Relaxed structures from a DFT study of Si on Ge's site at the 30° Shockley partial in Ge (Fd-3m)

They can include metastable forms and reference structures, such as a clean host or a free molecule. Learned potentials proposed many of the starting structures, and made any amorphous part.

The defect in the dipole's cell (Ge575Si, charge +2), relaxed in r2SCAN:
576
Lattice="21.4749 -19.7064 0.976 20.3655 19.7064 -0.8394 0 0 16.0607" pbc="T T T"
Ge 12.512 9.423 -0.338
Ge 28.771 10.252 -0.282
Ge 17.221 6.145 -0.165
Ge 26.494 6.96 -0.193
Ge 19.522 9.417 -0.152
Ge 26.471 9.413 -0.203
Ge 14.85 10.235 -0.217
Ge 21.842 10.232 -0.151
Ge 14.877 12.707 -0.192
Ge 21.942 2.861 -0.055
Ge 17.277 3.685 -0.095
Ge 24.246 3.684 -0.083
Ge 24.187 6.141 -0.14
Ge 19.543 6.956 -0.137
Ge 21.851 12.693 -0.118
Ge 17.216 13.515 -0.128
Ge 24.165 13.513 -0.149
Ge 24.204 15.972 -0.077
Ge 17.278 15.978 -0.044
Ge 19.616 16.807 -0.026
Ge 19.747 -0.415 0.087
Ge 15.198 0.405 0.074
Ge 22.047 0.403 0.064
Ge 12.931 -0.428 0.154
Ge 12.969 -2.899 0.287
Ge 26.896 -2.864 0.268
Ge 29.331 -6.947 0.427
Ge 10.747 -6.301 0.459
Ge 31.665 -6.09 0.527
Ge 10.738 -3.894 0.457
Ge 31.67 -3.593 0.465
Ge 8.409 -7.021 0.581
Ge 6.14 -2.894 0.698
Ge 34.04 -2.834 0.882
Ge 6.204 -0.408 0.874
Ge 3.946 0.431 0.977
Ge 41.289 -0.426 1.112
Ge 39.001 0.416 1.177
Ge 4.234 2.888 1.208
Ge 6.601 3.69 1.282
Ge 34.263 -0.388 1.355
Ge 6.649 6.158 1.372
Ge 34.564 3.767 1.501
Ge 34.587 6.206 1.546
Ge 8.997 6.942 1.582
Ge 11.346 10.269 1.641
Ge 32.26 2.996 1.719
Ge 13.709 6.138 1.746
Ge 29.961 7.006 1.671
Ge 29.944 9.447 1.693
Ge 9.597 -0.651 1.792
Ge 11.432 2.812 1.753
Ge 13.753 3.671 1.832
Ge 27.668 6.153 1.802
Ge 16.037 6.958 1.826
Ge 16.025 9.424 1.805
Ge 25.312 10.226 1.814
Ge 25.312 12.678 1.84
Ge 18.456 2.863 1.937
Ge 25.42 2.866 1.924
Ge 20.77 3.679 1.941
Ge 27.715 3.698 1.857
Ge 20.71 6.138 1.88
Ge 23.024 6.953 1.869
Ge 23 9.41 1.854
Ge 18.354 10.236 1.851
Ge 18.372 12.699 1.885
Ge 20.697 13.517 1.897
Ge 30.095 -0.395 2.015
Ge 25.561 0.408 2.015
Ge 20.751 15.978 1.978
Ge 23.072 16.807 1.952
Ge 16.285 -0.418 2.134
Ge 23.258 -0.416 2.059
Ge 11.746 0.385 2.134
Ge 18.587 0.407 2.092
Ge 18.764 -16.817 2.202
Ge 21.085 -15.987 2.176
Ge 21.072 -3.688 2.211
Ge 16.422 -2.876 2.227
Ge 23.386 -2.873 2.215
Ge 21.142 -13.526 2.257
Ge 16.528 -12.688 2.313
Ge 23.467 -12.709 2.27
Ge 16.529 -10.236 2.339
Ge 23.485 -10.245 2.303
Ge 18.84 -9.42 2.299
Ge 25.814 -9.432 2.348
Ge 18.817 -6.963 2.284
Ge 25.803 -6.967 2.327
Ge 14.173 -6.165 2.349
Ge 21.131 -6.147 2.273
Ge 14.127 -3.709 2.293
Ge 28.088 -3.681 2.321
Ge 28.131 -6.147 2.407
Ge 9.58 -3.008 2.431
Ge 30.408 -2.821 2.398
Ge 32.243 0.641 2.362
Ge 30.493 -10.278 2.512
Ge 11.898 -9.462 2.458
Ge 11.881 -7.022 2.48
Ge 32.842 -6.95 2.571
Ge 7.253 -6.218 2.608
Ge 7.275 -3.778 2.652
Ge 35.19 -6.167 2.782
Ge 7.577 0.379 2.801
Ge 35.238 -3.7 2.872
Ge 37.605 -2.898 2.947
Ge 2.828 -0.425 2.976
Ge 0.541 0.416 3.042
Ge 37.891 -0.441 3.18
Ge 35.634 0.397 3.282
Ge 7.8 2.826 3.272
Ge 35.699 2.883 3.456
Ge 10.175 6.083 3.625
Ge 33.432 7.01 3.572
Ge 10.171 3.586 3.686
Ge 31.102 3.883 3.694
Ge 31.094 6.289 3.693
Ge 12.509 6.939 3.726
Ge 12.513 9.424 3.679
Ge 28.79 10.233 3.732
Ge 26.507 6.965 3.819
Ge 26.477 9.418 3.811
Ge 14.849 10.239 3.801
Ge 14.87 12.712 3.831
Ge 14.947 2.855 3.884
Ge 28.872 2.889 3.864
Ge 17.27 3.678 3.923
Ge 24.256 3.681 3.93
Ge 17.214 6.141 3.852
Ge 24.199 6.139 3.873
Ge 19.537 6.954 3.878
Ge 19.521 9.416 3.861
Ge 21.841 10.233 3.864
Ge 21.857 12.695 3.894
Ge 17.209 13.517 3.895
Ge 24.175 13.514 3.864
Ge 24.225 15.975 3.932
Ge 28.909 0.418 3.996
Ge 21.951 2.862 3.958
Ge 17.266 15.979 3.984
Ge 19.602 16.807 3.998
Ge 19.797 -0.412 4.088
Ge 26.644 -0.415 4.078
Ge 15.073 0.402 4.122
Ge 22.098 0.406 4.065
Ge 22.22 -16.817 4.18
Ge 17.634 -15.982 4.231
Ge 24.558 -15.987 4.198
Ge 17.595 -3.694 4.235
Ge 24.564 -3.694 4.247
Ge 19.9 -2.87 4.207
Ge 12.764 -0.454 4.232
Ge 17.674 -13.523 4.303
Ge 24.622 -13.524 4.282
Ge 19.989 -12.703 4.273
Ge 26.961 -12.714 4.345
Ge 19.998 -10.242 4.304
Ge 22.317 -9.427 4.306
Ge 15.347 -6.971 4.345
Ge 22.297 -6.966 4.291
Ge 17.654 -6.15 4.293
Ge 24.619 -6.155 4.318
Ge 12.97 -2.902 4.309
Ge 26.88 -2.864 4.287
Ge 13.069 -10.264 4.435
Ge 26.988 -10.243 4.37
Ge 15.369 -9.423 4.355
Ge 29.336 -6.949 4.441
Ge 29.327 -9.432 4.491
Ge 10.7 -6.173 4.483
Ge 31.674 -6.096 4.539
Ge 10.681 -3.71 4.489
Ge 31.686 -3.603 4.474
Ge 8.406 -7.023 4.598
Ge 6.183 -2.924 4.703
Ge 6.399 -0.457 4.821
Ge 34.074 -2.859 4.878
Ge 4.096 0.409 4.941
Ge 32.311 0.634 4.929
Ge 41.223 -0.427 5.175
Ge 4.256 2.878 5.211
Ge 34.447 -0.427 5.263
Ge 38.935 0.414 5.255
Ge 6.616 3.681 5.277
Ge 6.658 6.152 5.376
Ge 34.587 3.774 5.482
Ge 32.292 2.985 5.603
Ge 34.594 6.212 5.555
Ge 9.002 6.94 5.592
Ge 29.956 7.012 5.742
Ge 29.944 9.451 5.738
Ge 11.345 10.27 5.658
Ge 11.401 2.795 5.783
Ge 13.698 6.125 5.766
Ge 27.662 6.157 5.826
Ge 16.03 6.949 5.843
Ge 16.023 9.417 5.819
Ge 25.311 10.222 5.829
Ge 30.267 -0.37 5.925
Ge 18.461 2.864 5.949
Ge 25.415 2.867 5.949
Ge 13.735 3.653 5.852
Ge 27.708 3.702 5.869
Ge 20.713 6.139 5.892
Ge 23.027 6.952 5.878
Ge 22.999 9.409 5.867
Ge 18.354 10.229 5.865
Ge 18.376 12.693 5.897
Ge 25.306 12.674 5.861
Ge 20.702 13.514 5.909
Ge 20.773 3.68 5.953
Ge 20.761 15.976 5.986
Ge 23.084 16.808 5.958
Ge 16.324 -0.42 6.1
Ge 23.229 -0.417 6.109
Ge 18.616 0.408 6.074
Ge 25.521 0.41 6.084
Ge 18.754 -16.818 6.227
Ge 21.077 -15.986 6.2
Ge 21.068 -3.689 6.229
Ge 16.427 -2.877 6.234
Ge 23.38 -2.874 6.234
Ge 21.137 -13.524 6.276
Ge 16.534 -12.685 6.323
Ge 23.462 -12.703 6.288
Ge 23.485 -10.239 6.319
Ge 18.841 -9.419 6.316
Ge 18.814 -6.962 6.304
Ge 25.809 -6.959 6.341
Ge 21.128 -6.148 6.292
Ge 14.133 -3.713 6.313
Ge 28.105 -3.663 6.331
Ge 11.573 0.359 6.256
Ge 16.53 -10.233 6.354
Ge 11.898 -9.464 6.446
Ge 25.816 -9.426 6.366
Ge 11.886 -7.026 6.443
Ge 14.179 -6.168 6.357
Ge 28.142 -6.135 6.418
Ge 30.439 -2.805 6.399
Ge 30.494 -10.28 6.527
Ge 32.836 -6.95 6.592
Ge 7.246 -6.224 6.628
Ge 9.547 -2.998 6.579
Ge 7.253 -3.786 6.701
Ge 35.18 -6.161 6.809
Ge 35.222 -3.69 6.908
Ge 2.898 -0.424 6.935
Ge 7.39 0.417 6.923
Ge 37.581 -2.888 6.974
Ge 0.609 0.417 7.013
Ge 37.734 -0.419 7.248
Ge 9.528 -0.645 7.253
Ge 7.764 2.849 7.306
Ge 35.429 0.447 7.369
Ge 35.654 2.914 7.482
Ge 10.165 6.087 7.645
Ge 33.435 7.01 7.586
Ge 10.153 3.593 7.709
Ge 31.162 3.693 7.696
Ge 31.143 6.158 7.702
Ge 12.504 6.939 7.742
Ge 12.512 9.422 7.693
Ge 28.772 10.251 7.748
Ge 26.494 6.961 7.837
Ge 26.471 9.413 7.828
Ge 14.85 10.235 7.814
Ge 14.877 12.706 7.841
Ge 14.961 2.854 7.895
Ge 28.87 2.891 7.873
Ge 17.277 3.685 7.935
Ge 24.246 3.684 7.947
Ge 17.221 6.145 7.866
Ge 24.187 6.14 7.89
Ge 19.543 6.956 7.893
Ge 19.522 9.417 7.878
Ge 21.842 10.232 7.879
Ge 21.851 12.693 7.912
Ge 17.216 13.515 7.903
Ge 24.165 13.513 7.881
Ge 29.081 0.444 7.952
Ge 21.941 2.861 7.975
Ge 17.279 15.977 7.987
Ge 24.204 15.972 7.953
Ge 19.617 16.807 8.005
Ge 19.747 -0.415 8.118
Ge 26.772 -0.412 8.062
Ge 15.198 0.405 8.104
Ge 22.048 0.403 8.095
Ge 22.236 -16.816 8.187
Ge 24.572 -15.989 8.201
Ge 19.891 -2.872 8.224
Ge 12.931 -0.428 8.184
Ge 17.613 -15.985 8.252
Ge 17.664 -13.524 8.321
Ge 24.629 -13.526 8.29
Ge 19.982 -12.705 8.291
Ge 19.998 -10.243 8.32
Ge 22.318 -9.426 8.323
Ge 22.303 -6.963 8.305
Ge 17.642 -6.15 8.31
Ge 24.626 -6.149 8.332
Ge 17.587 -3.691 8.252
Ge 24.571 -3.687 8.26
Ge 12.969 -2.9 8.317
Ge 26.894 -2.865 8.299
Ge 26.968 -12.721 8.354
Ge 26.99 -10.248 8.383
Ge 15.363 -9.429 8.372
Ge 15.335 -6.976 8.364
Ge 13.052 -10.247 8.451
Ge 29.326 -9.433 8.505
Ge 29.33 -6.948 8.458
Ge 10.747 -6.301 8.49
Ge 10.738 -3.894 8.488
Ge 31.668 -3.595 8.497
Ge 8.409 -7.022 8.611
Ge 31.664 -6.092 8.559
Ge 6.14 -2.894 8.728
Ge 34.038 -2.833 8.913
Ge 6.204 -0.408 8.904
Ge 3.946 0.431 9.007
Ge 41.289 -0.426 9.145
Ge 39.001 0.415 9.213
Ge 4.234 2.888 9.239
Ge 6.601 3.69 9.312
Ge 34.256 -0.386 9.395
Ge 6.649 6.158 9.402
Ge 34.564 3.766 9.533
Ge 34.586 6.206 9.577
Ge 8.997 6.942 9.612
Ge 29.961 7.007 9.706
Ge 29.944 9.447 9.725
Ge 11.346 10.269 9.671
Ge 9.597 -0.651 9.822
Ge 11.432 2.812 9.783
Ge 32.26 2.991 9.758
Ge 13.709 6.138 9.776
Ge 27.667 6.155 9.833
Ge 16.026 9.423 9.836
Ge 25.312 10.226 9.845
Ge 13.753 3.671 9.862
Ge 27.712 3.7 9.888
Ge 20.71 6.138 9.91
Ge 16.038 6.958 9.857
Ge 23.024 6.953 9.899
Ge 23 9.41 9.884
Ge 18.355 10.235 9.881
Ge 18.372 12.699 9.915
Ge 25.312 12.678 9.871
Ge 20.697 13.516 9.927
Ge 18.456 2.863 9.967
Ge 25.418 2.866 9.955
Ge 20.77 3.679 9.971
Ge 20.752 15.977 10.008
Ge 23.073 16.807 9.983
Ge 23.258 -0.416 10.091
Ge 30.098 -0.393 10.052
Ge 18.586 0.407 10.122
Ge 25.56 0.409 10.051
Ge 18.766 -16.817 10.232
Ge 21.087 -15.987 10.207
Ge 21.071 -3.688 10.242
Ge 23.385 -2.872 10.246
Ge 16.285 -0.418 10.165
Ge 11.746 0.385 10.165
Ge 21.142 -13.526 10.288
Ge 16.528 -12.689 10.344
Ge 23.467 -12.708 10.3
Ge 23.485 -10.244 10.333
Ge 18.84 -9.42 10.33
Ge 18.816 -6.963 10.315
Ge 21.13 -6.147 10.304
Ge 14.127 -3.709 10.323
Ge 16.422 -2.876 10.258
Ge 16.528 -10.237 10.369
Ge 25.814 -9.432 10.379
Ge 25.802 -6.967 10.357
Ge 14.173 -6.165 10.38
Ge 28.13 -6.147 10.438
Ge 28.088 -3.681 10.351
Ge 30.408 -2.821 10.43
Ge 32.242 0.641 10.438
Ge 30.493 -10.278 10.543
Ge 11.897 -9.461 10.489
Ge 11.881 -7.021 10.51
Ge 9.58 -3.008 10.462
Ge 32.842 -6.951 10.602
Ge 7.253 -6.217 10.638
Ge 7.275 -3.777 10.682
Ge 35.189 -6.163 10.814
Ge 7.577 0.379 10.831
Ge 35.235 -3.694 10.905
Ge 37.604 -2.898 10.978
Ge 2.83 -0.426 11.007
Ge 0.544 0.417 11.072
Ge 37.887 -0.441 11.216
Ge 35.629 0.398 11.319
Ge 7.8 2.826 11.303
Ge 35.703 2.884 11.485
Ge 33.431 7.011 11.603
Ge 10.171 3.586 11.717
Ge 31.103 3.881 11.728
Ge 10.175 6.083 11.656
Ge 31.095 6.288 11.728
Ge 12.513 9.423 11.709
Ge 12.509 6.939 11.756
Ge 26.505 6.966 11.85
Ge 26.477 9.419 11.842
Ge 14.849 10.24 11.831
Ge 28.788 10.236 11.762
Ge 14.946 2.855 11.914
Ge 28.871 2.892 11.894
Ge 17.214 6.14 11.882
Ge 24.198 6.14 11.903
Ge 19.537 6.954 11.909
Ge 19.521 9.416 11.892
Ge 21.842 10.233 11.894
Ge 14.87 12.713 11.861
Ge 21.857 12.695 11.924
Ge 17.21 13.516 11.925
Ge 24.175 13.514 11.894
Ge 28.913 0.421 12.029
Ge 21.95 2.863 11.989
Ge 17.27 3.678 11.953
Ge 24.254 3.682 11.961
Ge 17.266 15.979 12.014
Ge 24.225 15.975 11.963
Ge 19.602 16.806 12.028
Ge 19.795 -0.413 12.119
Ge 26.647 -0.414 12.113
Ge 22.096 0.406 12.096
Ge 22.221 -16.817 12.21
Ge 24.559 -15.987 12.228
Ge 19.899 -2.871 12.238
Ge 15.073 0.402 12.153
Ge 17.637 -15.981 12.261
Ge 17.675 -13.522 12.334
Ge 24.623 -13.524 12.313
Ge 19.989 -12.702 12.303
Ge 19.998 -10.241 12.335
Ge 22.318 -9.426 12.337
Ge 22.298 -6.965 12.321
Ge 17.653 -6.151 12.323
Ge 24.62 -6.154 12.349
Ge 17.595 -3.694 12.265
Ge 24.565 -3.693 12.278
Ge 12.97 -2.902 12.34
Ge 26.881 -2.863 12.318
Ge 12.764 -0.454 12.262
Ge 26.961 -12.713 12.375
Ge 26.988 -10.243 12.401
Ge 15.369 -9.423 12.386
Ge 15.347 -6.971 12.376
Ge 13.069 -10.263 12.466
Ge 29.327 -9.432 12.522
Ge 29.336 -6.948 12.472
Ge 10.7 -6.173 12.514
Ge 10.681 -3.709 12.52
Ge 31.687 -3.606 12.503
Ge 8.405 -7.021 12.628
Ge 31.673 -6.098 12.569
Ge 6.184 -2.924 12.733
Ge 34.069 -2.847 12.908
Ge 6.401 -0.457 12.851
Ge 4.098 0.409 12.971
Si 32.306 0.642 12.953
Ge 41.226 -0.428 13.205
Ge 4.256 2.878 13.242
Ge 34.401 -0.403 13.289
Ge 38.938 0.415 13.285
Ge 6.616 3.681 13.308
Ge 6.658 6.152 13.407
Ge 34.583 3.767 13.51
Ge 32.294 2.95 13.623
Ge 34.59 6.206 13.585
Ge 9.003 6.94 13.622
Ge 11.345 10.271 13.688
Ge 11.401 2.795 13.814
Ge 13.698 6.125 13.796
Ge 29.955 7.015 13.772
Ge 16.023 9.417 13.849
Ge 29.943 9.453 13.767
Ge 30.304 -0.352 13.944
Ge 13.735 3.653 13.883
Ge 27.708 3.702 13.9
Ge 20.713 6.139 13.922
Ge 27.661 6.158 13.856
Ge 16.03 6.949 13.873
Ge 23.026 6.953 13.909
Ge 22.999 9.409 13.898
Ge 18.354 10.229 13.896
Ge 25.31 10.223 13.86
Ge 18.377 12.693 13.927
Ge 25.306 12.674 13.892
Ge 20.702 13.514 13.939
Ge 18.461 2.864 13.979
Ge 25.414 2.868 13.979
Ge 20.773 3.68 13.984
Ge 20.761 15.975 14.016
Ge 23.084 16.808 13.988
Ge 16.323 -0.419 14.13
Ge 23.227 -0.418 14.139
Ge 18.615 0.408 14.104
Ge 25.518 0.411 14.114
Ge 21.078 -15.985 14.23
Ge 18.755 -16.817 14.257
Ge 21.138 -13.523 14.307
Ge 23.463 -12.701 14.319
Ge 23.487 -10.237 14.349
Ge 18.84 -9.421 14.347
Ge 18.814 -6.964 14.335
Ge 21.127 -6.149 14.322
Ge 14.133 -3.713 14.344
Ge 21.068 -3.69 14.26
Ge 16.427 -2.877 14.264
Ge 23.38 -2.874 14.264
Ge 11.573 0.36 14.286
Ge 16.53 -12.689 14.353
Ge 16.528 -10.236 14.384
Ge 25.817 -9.423 14.396
Ge 25.812 -6.955 14.371
Ge 14.179 -6.168 14.387
Ge 28.145 -6.129 14.448
Ge 28.111 -3.655 14.36
Ge 30.447 -2.793 14.426
Ge 11.898 -9.464 14.477
Ge 11.885 -7.026 14.473
Ge 30.494 -10.28 14.557
Ge 32.837 -6.949 14.622
Ge 9.548 -2.997 14.61
Ge 7.246 -6.223 14.659
Ge 7.252 -3.785 14.732
Ge 35.18 -6.157 14.836
Ge 35.221 -3.685 14.935
Ge 37.581 -2.887 15.003
Ge 2.9 -0.424 14.965
Ge 0.612 0.418 15.043
Ge 7.39 0.417 14.954
Ge 9.528 -0.645 15.284
Ge 37.732 -0.417 15.272
Ge 7.764 2.849 15.337
Ge 35.426 0.447 15.389
Ge 35.654 2.913 15.511
Ge 33.435 7.009 15.615
Ge 10.153 3.593 15.739
Ge 31.166 3.689 15.715
Ge 10.165 6.087 15.675
Ge 31.143 6.154 15.727
Ge 12.504 6.939 15.773
Ge 14.961 2.855 15.926
Ge 28.874 2.891 15.902
Ge 29.089 0.444 15.971
Ge 26.777 -0.41 16.087
Ge 22.236 -16.816 16.218
Ge 24.572 -15.989 16.232
Ge 17.612 -15.985 16.282
Ge 24.63 -13.526 16.32
Ge 19.982 -12.705 16.321
Ge 22.303 -6.963 16.335
Ge 17.642 -6.15 16.34
Ge 17.587 -3.691 16.282
Ge 24.572 -3.687 16.29
Ge 19.891 -2.872 16.255
Ge 17.664 -13.524 16.351
Ge 26.969 -12.721 16.384
Ge 19.998 -10.243 16.351
Ge 26.991 -10.248 16.414
Ge 15.363 -9.43 16.402
Ge 22.319 -9.425 16.353
Ge 15.335 -6.976 16.394
Ge 24.627 -6.149 16.362
Ge 13.052 -10.249 16.481
Ge 29.327 -9.432 16.535
